Relaxed crystal structures

TiBBi (Cmcm), relaxed in r2SCAN:
{"group": "Cmcm", "cell": {"a": 3.293, "b": 21.154, "c": 3.11}, "sites": [["Ti", "4c", 0, 0.4417, 0.25], ["Bi", "4c", 0, 0.1597, 0.25], ["B", "4c", 0, 0.0167, 0.25]]}

TiTlB (Cmcm), relaxed in r2SCAN:
{"group": "Cmcm", "cell": {"a": 3.245, "b": 19.696, "c": 3.043}, "sites": [["Ti", "4c", 0, 0.438, 0.25], ["Tl", "4c", 0, 0.1729, 0.25], ["B", "4c", 0, 0.02, 0.25]]}

Ti9Hg2B16 (P-3m1), relaxed in r2SCAN:
{"group": "P-3m1", "cell": {"a": 3.037, "c": 32.876}, "sites": [["Ti", "1a", 0, 0, 0], ["Ti", "2c", 0, 0, 0.0979], ["Ti", "2c", 0, 0, 0.1956], ["Ti", "2c", 0, 0, 0.2938], ["Ti", "2c", 0, 0, 0.3894], ["B", "2d", "1/3", "2/3", 0.0489], ["B", "2d", "1/3", "2/3", 0.9511], ["B", "2d", "1/3", "2/3", 0.1468], ["B", "2d", "1/3", "2/3", 0.8532], ["B", "2d", "1/3", "2/3", 0.2446], ["B", "2d", "1/3", "2/3", 0.7553], ["B", "2d", "1/3", "2/3", 0.3427], ["B", "2d", "1/3", "2/3", 0.6569], ["Hg", "2d", "1/3", "2/3", 0.4603]]}

Ti5HgPbB8 (P3m1), relaxed in r2SCAN:
{"group": "P3m1", "cell": {"a": 3.07, "c": 20.403}, "sites": [["Ti", "1a", 0, 0, 0], ["Ti", "1a", 0, 0, 0.1572], ["Ti", "1a", 0, 0, 0.8427], ["Ti", "1a", 0, 0, 0.3101], ["Ti", "1a", 0, 0, 0.6896], ["B", "1b", "1/3", "2/3", 0.0785], ["B", "1c", "2/3", "1/3", 0.0785], ["B", "1b", "1/3", "2/3", 0.9215], ["B", "1c", "2/3", "1/3", 0.9215], ["B", "1b", "1/3", "2/3", 0.2359], ["B", "1c", "2/3", "1/3", 0.2362], ["B", "1b", "1/3", "2/3", 0.7637], ["B", "1c", "2/3", "1/3", 0.764], ["Hg", "1b", "1/3", "2/3", 0.4231], ["Pb", "1c", "2/3", "1/3", 0.5668]]}

Ti5HgPbB8 (P3m1), relaxed in r2SCAN:
{"group": "P3m1", "cell": {"a": 3.068, "c": 20.75}, "sites": [["Ti", "1a", 0, 0, 0], ["Ti", "1a", 0, 0, 0.1546], ["Ti", "1a", 0, 0, 0.8455], ["Ti", "1a", 0, 0, 0.3049], ["Ti", "1a", 0, 0, 0.6947], ["B", "1b", "1/3", "2/3", 0.0772], ["B", "1c", "2/3", "1/3", 0.0772], ["B", "1b", "1/3", "2/3", 0.9228], ["B", "1c", "2/3", "1/3", 0.9228], ["B", "1b", "1/3", "2/3", 0.2319], ["B", "1c", "2/3", "1/3", 0.2323], ["B", "1b", "1/3", "2/3", 0.7677], ["B", "1c", "2/3", "1/3", 0.7676], ["Hg", "1b", "1/3", "2/3", 0.4161], ["Pb", "1a", 0, 0, 0.5509]]}

Ti4AuB7 (P-3m1), relaxed in r2SCAN:
{"group": "P-3m1", "cell": {"a": 3.026, "c": 29.169}, "sites": [["Ti", "2c", 0, 0, 0.0553], ["Ti", "2c", 0, 0, 0.1655], ["Ti", "2c", 0, 0, 0.2763], ["Ti", "2c", 0, 0, 0.3847], ["B", "2d", "1/3", "2/3", 0], ["B", "2d", "1/3", "2/3", 0.1104], ["B", "2d", "1/3", "2/3", 0.8895], ["B", "2d", "1/3", "2/3", 0.2208], ["B", "2d", "1/3", "2/3", 0.779], ["B", "2d", "1/3", "2/3", 0.3314], ["B", "2d", "1/3", "2/3", 0.668], ["Au", "2d", "1/3", "2/3", 0.4586]]}

Ti10Hg2PbB16 (P3m1), relaxed in r2SCAN:
{"group": "P3m1", "cell": {"a": 3.053, "c": 37.889}, "sites": [["Hg", "1b", "1/3", "2/3", 0], ["Ti", "1a", 0, 0, 0.0629], ["Ti", "1a", 0, 0, 0.1457], ["Ti", "1a", 0, 0, 0.2306], ["Ti", "1a", 0, 0, 0.3155], ["Ti", "1a", 0, 0, 0.3982], ["Ti", "1a", 0, 0, 0.6017], ["Ti", "1a", 0, 0, 0.6845], ["Ti", "1a", 0, 0, 0.7694], ["Ti", "1a", 0, 0, 0.8543], ["Ti", "1a", 0, 0, 0.9372], ["B", "1b", "1/3", "2/3", 0.1033], ["B", "1c", "2/3", "1/3", 0.1029], ["B", "1b", "1/3", "2/3", 0.1883], ["B", "1c", "2/3", "1/3", 0.1882], ["B", "1b", "1/3", "2/3", 0.273], ["B", "1c", "2/3", "1/3", 0.273], ["B", "1b", "1/3", "2/3", 0.3579], ["B", "1c", "2/3", "1/3", 0.3581], ["B", "1b", "1/3", "2/3", 0.642], ["B", "1c", "2/3", "1/3", 0.6418], ["B", "1b", "1/3", "2/3", 0.727], ["B", "1c", "2/3", "1/3", 0.727], ["B", "1b", "1/3", "2/3", 0.8117], ["B", "1c", "2/3", "1/3", 0.8118], ["B", "1b", "1/3", "2/3", 0.8967], ["B", "1c", "2/3", "1/3", 0.8971], ["Hg", "1b", "1/3", "2/3", 0.4593], ["Pb", "1b", "1/3", "2/3", 0.5371]]}

Ti10Hg2PbB16 (P3m1), relaxed in PBEsol:
{"group": "P3m1", "cell": {"a": 3.042, "c": 37.486}, "sites": [["Hg", "1b", "1/3", "2/3", 0], ["Ti", "1a", 0, 0, 0.0629], ["Ti", "1a", 0, 0, 0.1459], ["Ti", "1a", 0, 0, 0.2306], ["Ti", "1a", 0, 0, 0.3154], ["Ti", "1a", 0, 0, 0.3982], ["Ti", "1a", 0, 0, 0.6018], ["Ti", "1a", 0, 0, 0.6846], ["Ti", "1a", 0, 0, 0.7694], ["Ti", "1a", 0, 0, 0.8541], ["Ti", "1a", 0, 0, 0.9371], ["B", "1b", "1/3", "2/3", 0.1034], ["B", "1c", "2/3", "1/3", 0.103], ["B", "1b", "1/3", "2/3", 0.1883], ["B", "1c", "2/3", "1/3", 0.1882], ["B", "1b", "1/3", "2/3", 0.2729], ["B", "1c", "2/3", "1/3", 0.2729], ["B", "1b", "1/3", "2/3", 0.3578], ["B", "1c", "2/3", "1/3", 0.358], ["B", "1b", "1/3", "2/3", 0.6421], ["B", "1c", "2/3", "1/3", 0.6419], ["B", "1b", "1/3", "2/3", 0.727], ["B", "1c", "2/3", "1/3", 0.727], ["B", "1b", "1/3", "2/3", 0.8117], ["B", "1c", "2/3", "1/3", 0.8118], ["B", "1b", "1/3", "2/3", 0.8966], ["B", "1c", "2/3", "1/3", 0.897], ["Hg", "1b", "1/3", "2/3", 0.4594], ["Pb", "1b", "1/3", "2/3", 0.537]]}

TiBBi (Cmmm), relaxed in r2SCAN:
{"group": "Cmmm", "cell": {"a": 3.11, "b": 22.212, "c": 3.288}, "sites": [["Ti", "4j", 0, 0.3055, 0.5], ["Bi", "4i", 0, 0.0978, 0], ["B", "4i", 0, 0.2341, 0]]}

TiPbB (Cmmm), relaxed in r2SCAN:
{"group": "Cmmm", "cell": {"a": 3.098, "b": 20.148, "c": 3.271}, "sites": [["Ti", "4j", 0, 0.3106, 0.5], ["Pb", "4i", 0, 0.0819, 0], ["B", "4i", 0, 0.2306, 0]]}

Ti11Hg2Pb2B16 (P-6m2), relaxed in r2SCAN:
{"group": "P-6m2", "cell": {"a": 3.06, "c": 43.55}, "sites": [["Ti", "1a", 0, 0, 0], ["Ti", "2g", 0, 0, 0.072], ["Ti", "2g", 0, 0, 0.1814], ["Ti", "2g", 0, 0, 0.2534], ["Ti", "2g", 0, 0, 0.3276], ["Ti", "2g", 0, 0, 0.3995], ["B", "2h", "1/3", "2/3", 0.037], ["B", "2i", "2/3", "1/3", 0.0373], ["B", "2h", "1/3", "2/3", 0.2166], ["B", "2i", "2/3", "1/3", 0.2163], ["B", "2h", "1/3", "2/3", 0.2906], ["B", "2i", "2/3", "1/3", 0.2905], ["B", "2h", "1/3", "2/3", 0.3645], ["B", "2i", "2/3", "1/3", 0.3646], ["Hg", "2h", "1/3", "2/3", 0.1267], ["Pb", "2h", "1/3", "2/3", 0.4586]]}

Ti10Cd2PbB16 (P3m1), relaxed in r2SCAN:
{"group": "P3m1", "cell": {"a": 3.047, "c": 38.136}, "sites": [["Cd", "1b", "1/3", "2/3", 0], ["Ti", "1a", 0, 0, 0.0645], ["Ti", "1a", 0, 0, 0.1469], ["Ti", "1a", 0, 0, 0.2313], ["Ti", "1a", 0, 0, 0.3157], ["Ti", "1a", 0, 0, 0.3981], ["Ti", "1a", 0, 0, 0.602], ["Ti", "1a", 0, 0, 0.6843], ["Ti", "1a", 0, 0, 0.7687], ["Ti", "1a", 0, 0, 0.8531], ["Ti", "1a", 0, 0, 0.9355], ["B", "1b", "1/3", "2/3", 0.1047], ["B", "1c", "2/3", "1/3", 0.1044], ["B", "1b", "1/3", "2/3", 0.1892], ["B", "1c", "2/3", "1/3", 0.1891], ["B", "1b", "1/3", "2/3", 0.2734], ["B", "1c", "2/3", "1/3", 0.2735], ["B", "1b", "1/3", "2/3", 0.3579], ["B", "1c", "2/3", "1/3", 0.3581], ["B", "1b", "1/3", "2/3", 0.6421], ["B", "1c", "2/3", "1/3", 0.6419], ["B", "1b", "1/3", "2/3", 0.7266], ["B", "1c", "2/3", "1/3", 0.7265], ["B", "1b", "1/3", "2/3", 0.8108], ["B", "1c", "2/3", "1/3", 0.8109], ["B", "1b", "1/3", "2/3", 0.8953], ["B", "1c", "2/3", "1/3", 0.8956], ["Cd", "1b", "1/3", "2/3", 0.4603], ["Pb", "1b", "1/3", "2/3", 0.5376]]}

Ti10Cd2PbB16 (P3m1), relaxed in PBEsol:
{"group": "P3m1", "cell": {"a": 3.036, "c": 37.726}, "sites": [["Cd", "1b", "1/3", "2/3", 0], ["Ti", "1a", 0, 0, 0.0644], ["Ti", "1a", 0, 0, 0.1469], ["Ti", "1a", 0, 0, 0.2312], ["Ti", "1a", 0, 0, 0.3156], ["Ti", "1a", 0, 0, 0.398], ["Ti", "1a", 0, 0, 0.602], ["Ti", "1a", 0, 0, 0.6844], ["Ti", "1a", 0, 0, 0.7688], ["Ti", "1a", 0, 0, 0.8531], ["Ti", "1a", 0, 0, 0.9356], ["B", "1b", "1/3", "2/3", 0.1046], ["B", "1c", "2/3", "1/3", 0.1043], ["B", "1b", "1/3", "2/3", 0.1891], ["B", "1c", "2/3", "1/3", 0.1891], ["B", "1b", "1/3", "2/3", 0.2733], ["B", "1c", "2/3", "1/3", 0.2734], ["B", "1b", "1/3", "2/3", 0.3578], ["B", "1c", "2/3", "1/3", 0.358], ["B", "1b", "1/3", "2/3", 0.6422], ["B", "1c", "2/3", "1/3", 0.642], ["B", "1b", "1/3", "2/3", 0.7267], ["B", "1c", "2/3", "1/3", 0.7267], ["B", "1b", "1/3", "2/3", 0.8109], ["B", "1c", "2/3", "1/3", 0.811], ["B", "1b", "1/3", "2/3", 0.8954], ["B", "1c", "2/3", "1/3", 0.8957], ["Cd", "1b", "1/3", "2/3", 0.4603], ["Pb", "1b", "1/3", "2/3", 0.5375]]}

Ti10Cd2PbB16 (P3m1), relaxed in r2SCAN:
{"group": "P3m1", "cell": {"a": 3.048, "c": 37.654}, "sites": [["Pb", "1b", "1/3", "2/3", 0], ["Ti", "1a", 0, 0, 0.0642], ["Ti", "1a", 0, 0, 0.1475], ["Ti", "1a", 0, 0, 0.2329], ["Ti", "1a", 0, 0, 0.3184], ["Ti", "1a", 0, 0, 0.4017], ["Ti", "1a", 0, 0, 0.5983], ["Ti", "1a", 0, 0, 0.6817], ["Ti", "1a", 0, 0, 0.7671], ["Ti", "1a", 0, 0, 0.8526], ["Ti", "1a", 0, 0, 0.9359], ["B", "1b", "1/3", "2/3", 0.1048], ["B", "1c", "2/3", "1/3", 0.1047], ["B", "1b", "1/3", "2/3", 0.1903], ["B", "1c", "2/3", "1/3", 0.1903], ["B", "1b", "1/3", "2/3", 0.2756], ["B", "1c", "2/3", "1/3", 0.2757], ["B", "1b", "1/3", "2/3", 0.3611], ["B", "1c", "2/3", "1/3", 0.3614], ["B", "1b", "1/3", "2/3", 0.6387], ["B", "1c", "2/3", "1/3", 0.6389], ["B", "1b", "1/3", "2/3", 0.7244], ["B", "1c", "2/3", "1/3", 0.7245], ["B", "1b", "1/3", "2/3", 0.8098], ["B", "1c", "2/3", "1/3", 0.8098], ["B", "1b", "1/3", "2/3", 0.8953], ["B", "1c", "2/3", "1/3", 0.8954], ["Cd", "1b", "1/3", "2/3", 0.4658], ["Cd", "1c", "2/3", "1/3", 0.5342]]}

Ti10Cd2PbB16 (Immm), relaxed in r2SCAN:
{"group": "Immm", "cell": {"a": 3.223, "b": 3.029, "c": 63.882}, "sites": [["Pb", "2a", 0, 0, 0], ["Cd", "4i", 0, 0, 0.4584], ["Ti", "4i", 0, 0, 0.074], ["Ti", "4j", 0.5, 0, 0.3861], ["Ti", "4i", 0, 0, 0.1552], ["Ti", "4j", 0.5, 0, 0.3037], ["Ti", "4i", 0, 0, 0.2363], ["B", "4i", 0, 0, 0.4132], ["B", "4j", 0.5, 0, 0.1002], ["B", "4j", 0.5, 0, 0.1279], ["B", "4i", 0, 0, 0.3585], ["B", "4i", 0, 0, 0.3312], ["B", "4j", 0.5, 0, 0.1825], ["B", "4j", 0.5, 0, 0.21], ["B", "4i", 0, 0, 0.2756]]}
